Relaxed structures from a DFT study of these cases:
- bis(cyclopentadienyl)ruthenium adsorbed on a full inhibitor layer of pyridine (bound by pyridine → C5H4N* + ½ H2; 4.7 per nm²) on bare Cu(111)
- the reaction RuCp2 → C10H9Ru* + H* (by C-H scission; RuCp2 = bis(cyclopentadienyl)ruthenium) at a full inhibitor layer of pyridine (bound by pyridine → C5H4N* + ½ H2; 4.7 per nm²) on bare Cu(111)
- the reaction [C5H4N]* + RuCp2 → C5H5* + [C5H4N]Ru(C5H5)* (RuCp2 = bis(cyclopentadienyl)ruthenium) at a full inhibitor layer of pyridine (bound by pyridine → C5H4N* + ½ H2; 4.7 per nm²) on bare Cu(111)
- bis(cyclopentadienyl)ruthenium adsorbed on a full inhibitor layer of pyridine (bound by pyridine → C5H4N* + ½ H2; 4.7 per nm²), less one molecule per cell, on bare Cu(111)
- the reaction RuCp2 → C10H9Ru* + H* (by C-H scission; RuCp2 = bis(cyclopentadienyl)ruthenium) at a full inhibitor layer of pyridine (bound by pyridine → C5H4N* + ½ H2; 4.7 per nm²), less one molecule per cell, on bare Cu(111)

They can include metastable forms and reference structures, such as a clean host or a free molecule. Learned potentials proposed many of the starting structures, and made any amorphous part.

A slab (C40Cu108H34N6Ru), relaxed in r2SCAN+rVV10 with the first 54 atoms held:
189
Lattice="13.0813 0 0 -6.5407 11.3288 0 0 0 27.5" pbc="T T F"
Cu 2.907 0 6
Cu 7.267 0 6
Cu 11.628 0 6
Cu 0.727 1.259 6
Cu 5.087 1.259 6
Cu 9.448 1.259 6
Cu -1.454 2.518 6
Cu 2.907 2.518 6
Cu 7.267 2.518 6
Cu 0.727 3.776 6
Cu 5.087 3.776 6
Cu 9.448 3.776 6
Cu -1.454 5.035 6
Cu 2.907 5.035 6
Cu 7.267 5.035 6
Cu -3.634 6.294 6
Cu 0.727 6.294 6
Cu 5.087 6.294 6
Cu -1.454 7.553 6
Cu 2.907 7.553 6
Cu 7.267 7.553 6
Cu -3.634 8.811 6
Cu 0.727 8.811 6
Cu 5.087 8.811 6
Cu -5.814 10.07 6
Cu -1.453 10.07 6
Cu 2.907 10.07 6
Cu 1.454 0 8.055
Cu 5.814 0 8.055
Cu 10.174 0 8.055
Cu -0.727 1.259 8.055
Cu 3.634 1.259 8.055
Cu 7.994 1.259 8.055
Cu 1.454 2.518 8.055
Cu 5.814 2.518 8.055
Cu 10.174 2.518 8.055
Cu -0.727 3.776 8.055
Cu 3.634 3.776 8.055
Cu 7.994 3.776 8.055
Cu -2.907 5.035 8.055
Cu 1.454 5.035 8.055
Cu 5.814 5.035 8.055
Cu -0.727 6.294 8.055
Cu 3.634 6.294 8.055
Cu 7.994 6.294 8.055
Cu -2.907 7.553 8.055
Cu 1.454 7.553 8.055
Cu 5.814 7.553 8.055
Cu -5.087 8.811 8.055
Cu -0.727 8.811 8.055
Cu 3.634 8.811 8.055
Cu -2.907 10.07 8.055
Cu 1.454 10.07 8.055
Cu 5.814 10.07 8.055
Cu 2.172 1.248 10.042
Cu 6.538 1.246 10.043
Cu 8.699 7.529 10.047
Cu 8.696 0.014 10.12
Cu 10.901 1.238 10.142
Cu 4.357 2.51 10.139
Cu 8.739 2.505 10.099
Cu -2.166 3.782 10.077
Cu 2.171 3.76 10.12
Cu 6.507 3.785 10.123
Cu 4.351 5.036 10.107
Cu 8.721 5.008 10.131
Cu -2.211 6.28 10.062
Cu 2.15 6.285 10.128
Cu 6.531 6.274 10.134
Cu 0.004 7.511 10.105
Cu 4.347 7.559 10.129
Cu -2.165 8.787 10.099
Cu 2.174 8.782 10.069
Cu -4.41 10.051 10.086
Cu -0.018 10.056 10.117
Cu 4.35 10.064 10.059
Cu -2.166 11.316 10.079
Cu 6.536 11.323 10.147
Cu -0.006 2.52 10.154
Cu 0.034 5.028 10.159
Cu 6.531 8.785 10.175
Cu 7.261 2.483 12.026
Cu -3.634 8.788 12.035
Cu 2.829 10.025 12.048
Cu -3.609 11.289 12.009
Cu 5.127 1.258 12.132
Cu 2.903 2.426 12.124
Cu -1.451 5.082 12.088
Cu 2.857 5.07 12.091
Cu -3.616 6.342 12.129
Cu 5.072 6.388 12.147
Cu -1.455 7.511 12.126
Cu 0.716 8.803 12.079
Cu 9.363 1.138 12.2
Cu 0.768 1.245 12.162
Cu -1.452 2.544 12.168
Cu 5.007 3.745 12.225
Cu 9.532 3.749 12.162
Cu 0.709 3.879 12.248
Cu 7.272 4.884 12.18
Cu 2.833 7.537 12.174
Cu 7.328 7.51 12.196
Cu 5.023 8.854 12.184
Cu -1.53 9.941 12.191
Cu 0.649 11.325 12.201
Cu 5.063 11.283 12.162
Cu -5.706 10.05 12.256
Cu 0.7 6.37 12.767
H -1.028 6.253 13.191
C 5.908 0.437 13.823
C 1.759 2.029 13.783
C 10.494 2.819 13.837
C 8.281 6.658 13.805
C 5.335 10.049 13.821
N 7.926 5.349 14.009
C 5.024 5.832 13.982
N 9.708 1.717 14.055
N 1.161 3.224 14.088
N 4.745 4.502 14.076
N 6.669 10.087 14.137
N -1.373 10.633 14.051
H 0.259 9.157 14.411
C 1.323 7.192 14.46
H 2.793 0.339 14.594
H 3.357 9.948 14.628
C 2.287 1.266 14.837
H 6.865 2.093 14.774
H -1.511 4.4 14.803
H -4.139 8.444 14.761
C 6.297 1.187 14.943
C 8.64 7.418 14.926
C 0.972 8.518 14.906
C 4.409 10.032 14.872
C 10.968 3.512 14.962
H 5.517 7.597 15.097
H 4.355 2.853 15.239
C 7.992 4.791 15.215
C 5.273 6.545 15.161
H 8.771 0.422 15.341
C 9.407 1.297 15.28
C 1.078 3.656 15.345
H 7.767 3.733 15.273
C 4.627 3.899 15.265
H -2.263 9.316 15.341
C -1.711 10.248 15.279
C 2.258 6.729 15.445
C 7.072 10.135 15.403
H 0.63 4.634 15.492
H 2.71 5.75 15.452
H -4.941 10.164 15.575
C 1.72 8.878 16.071
C 5.955 0.794 16.228
C 2.179 1.693 16.151
C 10.675 3.067 16.245
C 8.593 6.875 16.2
C 4.827 10.1 16.194
C 8.301 5.525 16.348
H -2.098 5.826 16.335
C 9.879 1.941 16.414
C 1.568 2.912 16.412
C 5.211 5.914 16.392
C 2.532 7.752 16.408
C -1.336 10.964 16.407
C 4.847 4.572 16.454
C 6.184 10.159 16.471
Ru 0.47 7.242 16.613
H 1.673 9.823 16.597
H 2.59 1.094 16.958
H 4.1 10.099 16.998
H 6.268 1.387 17.083
H -2.035 3.602 17.11
C -1.441 6.258 17.07
H -4.266 7.48 17.072
H 3.227 7.687 17.232
H -2.178 8.366 17.197
H 8.309 5.045 17.319
H 5.426 6.467 17.301
H 9.627 1.565 17.398
H 1.505 3.303 17.42
H 4.744 4.05 17.398
H -1.609 10.612 17.395
C -1.479 7.613 17.518
H 6.559 10.214 17.486
H -0.126 4.555 17.688
C -0.395 5.594 17.781
C -0.454 7.787 18.498
C 0.215 6.535 18.661
H -0.225 8.701 19.025
H 1.035 6.337 19.333

A slab (C40Cu108H34N6Ru), relaxed in r2SCAN+rVV10 with the first 54 atoms held:
189
Lattice="13.0813 0 0 -6.5407 11.3288 0 0 0 27.5" pbc="T T F"
Cu 2.907 0 6
Cu 7.267 0 6
Cu 11.628 0 6
Cu 0.727 1.259 6
Cu 5.087 1.259 6
Cu 9.448 1.259 6
Cu -1.454 2.518 6
Cu 2.907 2.518 6
Cu 7.267 2.518 6
Cu 0.727 3.776 6
Cu 5.087 3.776 6
Cu 9.448 3.776 6
Cu -1.454 5.035 6
Cu 2.907 5.035 6
Cu 7.267 5.035 6
Cu -3.634 6.294 6
Cu 0.727 6.294 6
Cu 5.087 6.294 6
Cu -1.454 7.553 6
Cu 2.907 7.553 6
Cu 7.267 7.553 6
Cu -3.634 8.811 6
Cu 0.727 8.811 6
Cu 5.087 8.811 6
Cu -5.814 10.07 6
Cu -1.453 10.07 6
Cu 2.907 10.07 6
Cu 1.454 0 8.055
Cu 5.814 0 8.055
Cu 10.174 0 8.055
Cu -0.727 1.259 8.055
Cu 3.634 1.259 8.055
Cu 7.994 1.259 8.055
Cu 1.454 2.518 8.055
Cu 5.814 2.518 8.055
Cu 10.174 2.518 8.055
Cu -0.727 3.776 8.055
Cu 3.634 3.776 8.055
Cu 7.994 3.776 8.055
Cu -2.907 5.035 8.055
Cu 1.454 5.035 8.055
Cu 5.814 5.035 8.055
Cu -0.727 6.294 8.055
Cu 3.634 6.294 8.055
Cu 7.994 6.294 8.055
Cu -2.907 7.553 8.055
Cu 1.454 7.553 8.055
Cu 5.814 7.553 8.055
Cu -5.087 8.811 8.055
Cu -0.727 8.811 8.055
Cu 3.634 8.811 8.055
Cu -2.907 10.07 8.055
Cu 1.454 10.07 8.055
Cu 5.814 10.07 8.055
Cu 2.171 1.248 10.041
Cu 6.536 1.244 10.044
Cu 8.692 0.016 10.12
Cu 10.898 1.239 10.139
Cu 4.356 2.512 10.138
Cu 8.736 2.508 10.099
Cu -2.17 3.777 10.072
Cu 2.167 3.757 10.115
Cu 6.508 3.787 10.123
Cu 4.357 5.034 10.099
Cu 8.729 5.018 10.146
Cu -2.202 6.277 10.06
Cu 2.157 6.28 10.12
Cu 6.536 6.275 10.131
Cu 0 7.511 10.121
Cu 8.71 7.52 10.062
Cu 4.359 7.559 10.116
Cu -2.17 8.792 10.093
Cu 2.171 8.783 10.067
Cu -4.411 10.05 10.087
Cu -0.017 10.052 10.125
Cu 4.35 10.064 10.054
Cu -2.169 11.318 10.077
Cu 6.534 11.322 10.146
Cu -0.009 2.52 10.151
Cu 0.022 5.034 10.188
Cu 6.536 8.786 10.174
Cu 7.254 2.483 12.027
Cu -3.648 8.807 12.038
Cu 2.827 10.029 12.041
Cu -3.62 11.295 12.009
Cu 5.12 1.261 12.13
Cu 2.896 2.428 12.126
Cu 2.882 5.043 12.077
Cu -1.473 5.074 12.114
Cu 5.078 6.383 12.141
Cu -1.459 7.515 12.124
Cu 2.88 7.548 12.135
Cu 0.722 8.802 12.104
Cu 7.183 -0.001 12.208
Cu 9.355 1.138 12.198
Cu 0.76 1.242 12.157
Cu -1.46 2.539 12.17
Cu 5.019 3.74 12.224
Cu 9.516 3.727 12.162
Cu 7.285 4.887 12.182
Cu -3.598 6.348 12.202
Cu 7.334 7.508 12.19
Cu 5.034 8.856 12.177
Cu -1.541 9.955 12.183
Cu 5.056 11.287 12.154
Cu 0.693 3.862 12.254
Cu -5.722 10.056 12.273
Cu 0.732 6.334 12.465
H -2.12 6.288 13.121
C 5.897 0.442 13.826
C 1.75 2.018 13.783
C 10.47 2.825 13.837
C 8.189 6.688 13.841
C 5.301 10.057 13.812
N 7.861 5.372 14.026
C 4.976 5.827 13.976
N 9.688 1.72 14.055
N 1.14 3.205 14.094
N 4.706 4.495 14.066
N -1.408 10.656 14.052
H -0.065 8.984 14.219
N 6.627 10.102 14.16
C 1.099 7.079 14.264
H 2.766 0.316 14.589
H 3.303 9.962 14.566
C 0.721 8.409 14.68
C 2.261 1.242 14.835
H 6.859 2.095 14.779
H -1.547 4.414 14.806
H -4.264 8.473 14.816
C 4.348 10.043 14.84
C 6.278 1.197 14.947
C 10.939 3.521 14.963
C 8.526 7.444 14.971
H 5.415 7.6 15.099
H 4.292 2.845 15.222
C 7.923 4.803 15.229
H 2.595 5.738 15.247
C 5.175 6.547 15.16
C 2.1 6.695 15.223
H 8.746 0.427 15.339
C 9.382 1.302 15.28
H 7.719 3.741 15.275
C 4.551 3.895 15.253
H -2.354 9.372 15.337
C -1.775 10.287 15.278
C 1.026 3.615 15.355
C 6.994 10.16 15.437
H 0.564 4.585 15.506
H -5.025 10.197 15.639
C 1.515 8.85 15.786
C 2.383 7.77 16.125
C 5.911 0.819 16.23
C 2.127 1.65 16.153
C 10.649 3.071 16.245
C 8.475 6.889 16.239
C 4.728 10.116 16.171
H 1.454 9.812 16.278
C 9.853 1.947 16.414
C 1.505 2.861 16.42
C 4.715 4.576 16.446
C 8.202 5.533 16.372
H -2.228 5.768 16.41
C 5.068 5.922 16.391
C -1.402 11.003 16.407
Ru 0.351 7.202 16.466
C 6.079 10.181 16.482
H 3.118 7.763 16.915
H 2.526 1.042 16.959
H 3.98 10.118 16.956
H 6.22 1.415 17.084
H -2.058 3.601 17.112
C -1.526 6.232 17.081
H 8.681 7.49 17.119
H -2.262 8.341 17.157
H 8.205 5.044 17.339
H 5.242 6.481 17.305
H 9.601 1.57 17.398
H 1.415 3.234 17.432
H 4.579 4.058 17.388
H -1.7 10.665 17.392
C -1.541 7.605 17.47
H 6.428 10.243 17.505
H -0.168 4.56 17.693
C -0.437 5.601 17.755
C -0.459 7.823 18.376
C 0.223 6.581 18.553
H -0.198 8.761 18.843
H 1.089 6.414 19.175

A slab (C30Cu108H24N6), relaxed in r2SCAN+rVV10 with the first 54 atoms held:
168
Lattice="13.0813 0 0 -6.5407 11.3288 0 0 0 25" pbc="T T F"
Cu 2.907 0 6
Cu 7.267 0 6
Cu 11.628 0 6
Cu 0.727 1.259 6
Cu 5.087 1.259 6
Cu 9.448 1.259 6
Cu -1.454 2.518 6
Cu 2.907 2.518 6
Cu 7.267 2.518 6
Cu 0.727 3.776 6
Cu 5.087 3.776 6
Cu 9.448 3.776 6
Cu -1.454 5.035 6
Cu 2.907 5.035 6
Cu 7.267 5.035 6
Cu -3.634 6.294 6
Cu 0.727 6.294 6
Cu 5.087 6.294 6
Cu -1.454 7.553 6
Cu 2.907 7.553 6
Cu 7.267 7.553 6
Cu -3.634 8.811 6
Cu 0.727 8.811 6
Cu 5.087 8.811 6
Cu -5.814 10.07 6
Cu -1.453 10.07 6
Cu 2.907 10.07 6
Cu 1.454 0 8.056
Cu 5.814 0 8.056
Cu 10.174 0 8.056
Cu -0.727 1.259 8.056
Cu 3.634 1.259 8.056
Cu 7.994 1.259 8.056
Cu 1.454 2.518 8.056
Cu 5.814 2.518 8.056
Cu 10.174 2.518 8.056
Cu -0.727 3.776 8.056
Cu 3.634 3.776 8.056
Cu 7.994 3.776 8.056
Cu -2.907 5.035 8.056
Cu 1.454 5.035 8.056
Cu 5.814 5.035 8.056
Cu -0.727 6.294 8.056
Cu 3.634 6.294 8.056
Cu 7.994 6.294 8.056
Cu -2.907 7.553 8.056
Cu 1.454 7.553 8.056
Cu 5.814 7.553 8.056
Cu -5.087 8.811 8.056
Cu -0.727 8.811 8.056
Cu 3.634 8.811 8.056
Cu -2.907 10.07 8.056
Cu 1.454 10.07 8.056
Cu 5.814 10.07 8.056
Cu 8.697 7.534 10.048
Cu 8.709 0.029 10.14
Cu 2.172 1.245 10.053
Cu 6.539 1.245 10.056
Cu 8.742 2.505 10.103
Cu 6.514 3.777 10.131
Cu 10.903 3.769 10.057
Cu 0.013 5.001 10.101
Cu 4.361 5.008 10.103
Cu 8.701 5.016 10.136
Cu -2.22 6.283 10.082
Cu 2.183 6.27 10.077
Cu -0.007 7.539 10.059
Cu 4.367 7.56 10.1
Cu -2.173 8.809 10.09
Cu 2.175 8.799 10.06
Cu -4.409 10.052 10.098
Cu -0.013 10.066 10.115
Cu 4.351 10.071 10.063
Cu -2.161 11.309 10.097
Cu 10.905 1.243 10.163
Cu -0.002 2.516 10.159
Cu 4.358 2.482 10.156
Cu 2.189 3.762 10.155
Cu 6.52 6.277 10.154
Cu 6.535 8.796 10.168
Cu 6.536 11.323 10.16
Cu 7.285 2.48 12.038
Cu -3.623 8.788 12.044
Cu -3.599 11.279 12.034
Cu 9.504 3.784 12.132
Cu -1.46 5.083 12.063
Cu 0.707 6.335 12.108
Cu -1.438 7.506 12.093
Cu 2.847 7.58 12.094
Cu 0.718 8.778 12.097
Cu 2.831 10.027 12.066
Cu 5.152 1.195 12.188
Cu 0.76 1.256 12.179
Cu 2.905 2.395 12.162
Cu -1.461 2.568 12.182
Cu 5.048 3.666 12.213
Cu 0.7 3.903 12.235
Cu 7.218 4.909 12.209
Cu 2.896 5.122 12.152
Cu -3.62 6.344 12.155
Cu 5.032 6.349 12.161
Cu 7.318 7.523 12.189
Cu 5.029 8.838 12.169
Cu -1.501 9.921 12.221
Cu 0.695 11.315 12.193
Cu 5.056 11.277 12.189
Cu 9.402 1.156 12.267
Cu -5.706 10.055 12.268
C 1.754 2.092 13.824
C 10.36 3.05 13.82
C 4.218 5.639 13.829
C 8.332 6.641 13.822
C 5.289 10.03 13.832
C 5.99 0.37 13.858
N 4.506 4.313 14.025
N 9.783 1.841 14.116
N 1.124 3.286 14.078
N 7.633 5.488 14.071
N 6.629 10.029 14.131
N -1.145 10.485 14.099
H 2.678 0.385 14.734
H -1.921 4.856 14.662
H -3.661 8.246 14.722
H 3.317 9.887 14.663
H 6.948 2.044 14.789
H 3.59 7.448 14.798
C 2.133 1.304 14.924
C 10.735 3.883 14.888
C 3.83 6.402 14.946
C -4.231 7.345 14.922
C 4.378 9.91 14.897
C 6.455 1.095 14.968
C 4.385 3.747 15.232
H 4.58 2.683 15.28
C 0.86 3.686 15.319
C 7.447 5.045 15.312
C -1.271 9.994 15.329
C 9.601 1.451 15.376
H 6.897 4.118 15.416
H 0.396 4.663 15.417
H -1.712 9.005 15.407
C 7.055 9.923 15.387
H 9.126 0.488 15.516
H -4.953 9.928 15.533
C 1.805 1.686 16.217
C 10.551 3.477 16.201
C 3.776 5.837 16.208
C 8.641 6.901 16.218
C 4.82 9.797 16.207
C 6.3 0.608 16.258
C 1.154 2.897 16.423
C 4.048 4.479 16.356
C 7.922 5.729 16.423
C -0.845 10.697 16.449
C 9.981 2.236 16.456
C 6.185 9.805 16.462
H -2.24 4.128 17.021
H 4.109 9.698 17.021
H 2.065 1.052 17.059
H 6.661 1.183 17.105
H 3.51 6.443 17.069
H -4.044 7.457 17.063
H 3.985 3.987 17.319
H 0.897 3.24 17.417
H 7.741 5.336 17.415
H -0.971 10.272 17.437
H 9.824 1.876 17.466
H 6.577 9.716 17.468

A slab (C40Cu108H34N6Ru), relaxed in r2SCAN+rVV10 with the first 54 atoms held:
189
Lattice="13.0813 0 0 -6.5407 11.3288 0 0 0 27.5" pbc="T T F"
Cu 2.907 0 6
Cu 7.267 0 6
Cu 11.628 0 6
Cu 0.727 1.259 6
Cu 5.087 1.259 6
Cu 9.448 1.259 6
Cu -1.454 2.518 6
Cu 2.907 2.518 6
Cu 7.267 2.518 6
Cu 0.727 3.776 6
Cu 5.087 3.776 6
Cu 9.448 3.776 6
Cu -1.454 5.035 6
Cu 2.907 5.035 6
Cu 7.267 5.035 6
Cu -3.634 6.294 6
Cu 0.727 6.294 6
Cu 5.087 6.294 6
Cu -1.454 7.553 6
Cu 2.907 7.553 6
Cu 7.267 7.553 6
Cu -3.634 8.811 6
Cu 0.727 8.811 6
Cu 5.087 8.811 6
Cu -5.814 10.07 6
Cu -1.453 10.07 6
Cu 2.907 10.07 6
Cu 1.454 0 8.055
Cu 5.814 0 8.055
Cu 10.174 0 8.055
Cu -0.727 1.259 8.055
Cu 3.634 1.259 8.055
Cu 7.994 1.259 8.055
Cu 1.454 2.518 8.055
Cu 5.814 2.518 8.055
Cu 10.174 2.518 8.055
Cu -0.727 3.776 8.055
Cu 3.634 3.776 8.055
Cu 7.994 3.776 8.055
Cu -2.907 5.035 8.055
Cu 1.454 5.035 8.055
Cu 5.814 5.035 8.055
Cu -0.727 6.294 8.055
Cu 3.634 6.294 8.055
Cu 7.994 6.294 8.055
Cu -2.907 7.553 8.055
Cu 1.454 7.553 8.055
Cu 5.814 7.553 8.055
Cu -5.087 8.811 8.055
Cu -0.727 8.811 8.055
Cu 3.634 8.811 8.055
Cu -2.907 10.07 8.055
Cu 1.454 10.07 8.055
Cu 5.814 10.07 8.055
Cu 6.536 1.249 10.038
Cu 4.361 0.006 10.103
Cu 8.7 0.008 10.148
Cu 2.178 1.255 10.081
Cu -0.025 2.529 10.141
Cu 4.344 2.525 10.141
Cu 8.754 2.495 10.1
Cu 2.154 3.745 10.094
Cu 6.525 3.78 10.095
Cu 10.908 3.751 10.061
Cu 0.017 5.014 10.087
Cu 4.356 5.021 10.073
Cu 8.74 5.019 10.137
Cu -2.195 6.283 10.051
Cu 2.183 6.288 10.083
Cu 6.539 6.275 10.145
Cu 4.349 7.514 10.126
Cu 8.693 7.528 10.097
Cu -0.001 7.568 10.074
Cu -2.2 8.824 10.108
Cu 2.175 8.801 10.126
Cu 6.527 8.777 10.088
Cu -4.377 10.031 10.101
Cu -0.024 10.061 10.145
Cu 4.355 10.085 10.126
Cu 6.499 11.31 10.102
Cu 10.907 1.215 10.216
Cu 7.293 2.514 12.01
Cu 2.875 4.995 12.041
Cu -1.431 5.076 12.04
Cu 0.673 1.244 12.051
Cu 5.13 1.338 12.106
Cu 7.412 4.968 12.144
Cu 0.715 6.308 12.068
Cu -1.437 7.539 12.053
Cu 5.045 8.788 12.073
Cu 2.901 10.07 12.11
Cu 7.231 10.057 12.082
Cu -3.701 11.291 12.057
Cu 7.18 0.034 12.17
Cu 2.896 2.453 12.204
Cu 11.623 2.515 12.222
Cu 0.664 3.823 12.241
Cu 5.045 3.815 12.196
Cu 9.559 3.772 12.155
Cu 5.057 6.22 12.212
Cu -3.567 6.32 12.163
Cu 2.896 7.475 12.174
Cu 7.162 7.58 12.184
Cu -3.647 8.754 12.177
Cu 0.688 8.824 12.188
Cu -1.574 10.015 12.217
Cu 9.401 1.17 12.253
Cu 5.137 11.18 12.821
C 5.742 0.628 13.827
C 10.377 2.948 13.838
C 5.463 5.182 13.904
C -3.873 7.315 13.859
H 0.964 0.619 14.017
C 2.434 2.937 14.022
N 6.797 4.879 14.002
N 7.887 7.631 14.044
N 9.677 1.809 14.146
N 1.349 3.762 14.132
N -1.511 10.808 14.071
H 3.443 10.432 14.168
C 2.089 7.37 14.301
C 0.93 8.22 14.274
C 1.365 9.562 14.285
H 4.275 7.866 14.391
C 3.243 8.203 14.432
C 2.8 9.581 14.418
H 2.04 6.316 14.525
H -0.073 7.89 14.506
H 0.748 10.411 14.514
H -1.71 4.65 14.647
H 6.844 2.224 14.751
C 5.766 10.92 14.777
C 0.537 0.112 14.88
C 6.27 1.323 14.93
C 10.867 3.726 14.898
H -2.023 6.918 14.87
C -3.071 7.166 15.004
H 3.956 1.924 15.126
H 8.45 4.394 15.121
C 4.738 5.235 15.105
H 3.68 5.452 15.077
C 3.095 2.57 15.199
C 7.392 4.624 15.166
C 0.969 4.249 15.319
H 0.14 4.948 15.305
C 7.375 7.814 15.26
H 6.324 8.075 15.31
C -1.756 10.394 15.316
C 9.478 1.443 15.413
H -2.356 9.497 15.411
H 8.919 0.53 15.58
N 5.272 10.333 15.929
C 1.341 0.008 15.996
H 2.358 0.37 15.976
C 6.047 0.88 16.225
C 10.696 3.332 16.218
C 5.35 4.999 16.329
C -3.605 7.315 16.276
C 2.67 3.024 16.437
C 6.7 4.677 16.367
C 8.135 7.654 16.41
C -1.268 11.069 16.429
C 9.987 2.167 16.483
C 1.596 3.904 16.505
Ru 3.414 9.306 16.471
H 0.69 8.454 16.84
H -1.976 3.929 17.028
C 6.045 10.307 17.048
H 6.455 1.434 17.066
C -5.746 10.764 17.131
H 4.769 5.055 17.244
H -2.982 7.175 17.154
H 3.184 2.708 17.34
H 7.218 4.483 17.299
H 1.243 4.31 17.445
H 2.66 6.705 17.396
H 7.674 7.783 17.38
C 1.587 8.664 17.4
H -1.483 10.695 17.423
H 9.834 1.806 17.493
C 2.636 7.743 17.695
H 1.416 10.858 17.842
H 5.592 9.85 17.913
C 1.987 9.944 17.908
H -5.193 10.656 18.057
C 3.647 8.42 18.461
C 3.25 9.782 18.577
H 4.545 7.972 18.859
H 3.801 10.567 19.075

A slab (C40Cu108H34N6Ru), relaxed in r2SCAN+rVV10 with the first 54 atoms held:
189
Lattice="13.0813 0 0 -6.5407 11.3288 0 0 0 27.5" pbc="T T F"
Cu 2.907 0 6
Cu 7.267 0 6
Cu 11.628 0 6
Cu 0.727 1.259 6
Cu 5.087 1.259 6
Cu 9.448 1.259 6
Cu -1.454 2.518 6
Cu 2.907 2.518 6
Cu 7.267 2.518 6
Cu 0.727 3.776 6
Cu 5.087 3.776 6
Cu 9.448 3.776 6
Cu -1.454 5.035 6
Cu 2.907 5.035 6
Cu 7.267 5.035 6
Cu -3.634 6.294 6
Cu 0.727 6.294 6
Cu 5.087 6.294 6
Cu -1.454 7.553 6
Cu 2.907 7.553 6
Cu 7.267 7.553 6
Cu -3.634 8.811 6
Cu 0.727 8.811 6
Cu 5.087 8.811 6
Cu -5.814 10.07 6
Cu -1.453 10.07 6
Cu 2.907 10.07 6
Cu 1.454 0 8.055
Cu 5.814 0 8.055
Cu 10.174 0 8.055
Cu -0.727 1.259 8.055
Cu 3.634 1.259 8.055
Cu 7.994 1.259 8.055
Cu 1.454 2.518 8.055
Cu 5.814 2.518 8.055
Cu 10.174 2.518 8.055
Cu -0.727 3.776 8.055
Cu 3.634 3.776 8.055
Cu 7.994 3.776 8.055
Cu -2.907 5.035 8.055
Cu 1.454 5.035 8.055
Cu 5.814 5.035 8.055
Cu -0.727 6.294 8.055
Cu 3.634 6.294 8.055
Cu 7.994 6.294 8.055
Cu -2.907 7.553 8.055
Cu 1.454 7.553 8.055
Cu 5.814 7.553 8.055
Cu -5.087 8.811 8.055
Cu -0.727 8.811 8.055
Cu 3.634 8.811 8.055
Cu -2.907 10.07 8.055
Cu 1.454 10.07 8.055
Cu 5.814 10.07 8.055
Cu 8.693 7.531 10.044
Cu -0.002 0.019 10.099
Cu 8.716 0.014 10.142
Cu 2.175 1.25 10.052
Cu 6.547 1.243 10.066
Cu 10.903 1.25 10.149
Cu 8.742 2.504 10.104
Cu 6.522 3.776 10.144
Cu 10.901 3.773 10.057
Cu 0.012 5 10.111
Cu 4.359 4.996 10.101
Cu 8.7 5.021 10.141
Cu -2.223 6.283 10.087
Cu 2.176 6.271 10.071
Cu -0.009 7.541 10.061
Cu 4.366 7.55 10.114
Cu -2.184 8.805 10.084
Cu 2.178 8.806 10.065
Cu 6.523 8.794 10.138
Cu -4.399 10.057 10.077
Cu -0.015 10.065 10.108
Cu 4.375 10.065 10.121
Cu -2.162 11.317 10.104
Cu -0.003 2.513 10.17
Cu 4.372 2.483 10.165
Cu 2.185 3.761 10.152
Cu 6.511 6.27 10.161
Cu -3.678 8.815 12.046
Cu -3.629 11.269 12.044
Cu 2.937 2.394 12.148
Cu 7.301 2.477 12.054
Cu 9.498 3.803 12.138
Cu -1.466 5.101 12.078
Cu 2.877 5.105 12.142
Cu 0.696 6.334 12.111
Cu -1.451 7.515 12.093
Cu 2.841 7.577 12.083
Cu 0.726 8.783 12.091
Cu 2.883 10.02 12.098
Cu -5.807 10.104 12.145
Cu 11.685 0.038 12.171
Cu 9.419 1.139 12.235
Cu 5.171 1.181 12.218
Cu 0.795 1.267 12.193
Cu -1.466 2.614 12.173
Cu 5.085 3.651 12.246
Cu 7.24 4.924 12.228
Cu 5.006 6.262 12.179
Cu -3.631 6.37 12.174
Cu 7.297 7.545 12.159
Cu 5.067 8.72 12.212
Cu -1.524 9.917 12.171
Cu 0.709 11.3 12.191
Cu 0.694 3.889 12.258
C 1.863 2.085 13.833
C 10.319 3.059 13.821
C 4.031 5.512 13.82
C 8.2 6.809 13.821
C 5.981 0.29 13.876
C 5.651 10.676 13.923
N -1.178 10.405 14.043
N 9.79 1.818 14.071
N 1.174 3.247 14.089
N 4.57 4.276 14.085
N 7.677 5.566 14.078
N 5.516 9.321 14.057
H 2.873 0.417 14.741
H -1.97 4.836 14.73
H 3.081 7.228 14.701
H -4.048 8.573 14.717
C 2.32 1.333 14.93
H 7.038 1.841 14.912
C 10.71 3.844 14.919
C 3.532 6.261 14.904
C 8.639 7.58 14.912
C 6.514 0.897 15.026
H -0.541 1.174 14.998
C 12.435 0.099 15.082
H 5.587 7.635 15.236
C 5.654 8.716 15.239
H -1.756 8.83 15.228
C -1.277 9.805 15.226
C 9.67 1.348 15.312
C 0.932 3.652 15.337
C 4.617 3.797 15.33
C 7.609 5.088 15.32
H 9.271 0.343 15.403
H 5.007 2.791 15.441
H 7.213 4.085 15.423
H 0.404 4.594 15.437
C 2.056 1.741 16.229
C 10.56 3.37 16.215
C 3.632 5.789 16.203
C 8.539 7.098 16.209
C 6.408 0.29 16.271
C 5.98 10.813 16.322
C 10.035 2.1 16.422
C 1.341 2.916 16.441
C 4.188 4.532 16.423
C 8.017 5.827 16.423
C 5.87 9.429 16.407
C -0.773 10.388 16.38
H 3.274 6.389 17.034
H -4.223 7.71 17.047
H 2.403 1.148 17.069
H -2.23 3.989 17.058
H 12.688 0.082 17.213
H 6.842 0.749 17.154
H -0.867 9.879 17.331
H 9.9 1.699 17.419
H 1.123 3.276 17.439
H 4.271 4.114 17.419
H 7.922 5.409 17.417
H 5.96 8.904 17.35
H 7.513 2.862 17.469
H 2.423 10.747 17.809
C 7.401 2.889 18.543
H 5.389 1.968 18.88
C 2.355 10.877 18.879
H 9.308 3.857 19.201
C 6.279 2.421 19.291
H 10.846 0.515 19.4
H 0.362 9.984 19.366
C 8.357 3.417 19.462
C 9.894 0.123 19.722
C 1.265 10.467 19.704
Ru 8.056 1.3 19.898
C 6.54 2.662 20.674
C 7.825 3.278 20.78
C 9.42 0.068 21.068
C 1.588 10.787 21.057
H 5.881 2.425 21.494
H 8.305 3.59 21.694
H 9.949 0.419 21.941
H 0.969 10.596 21.92
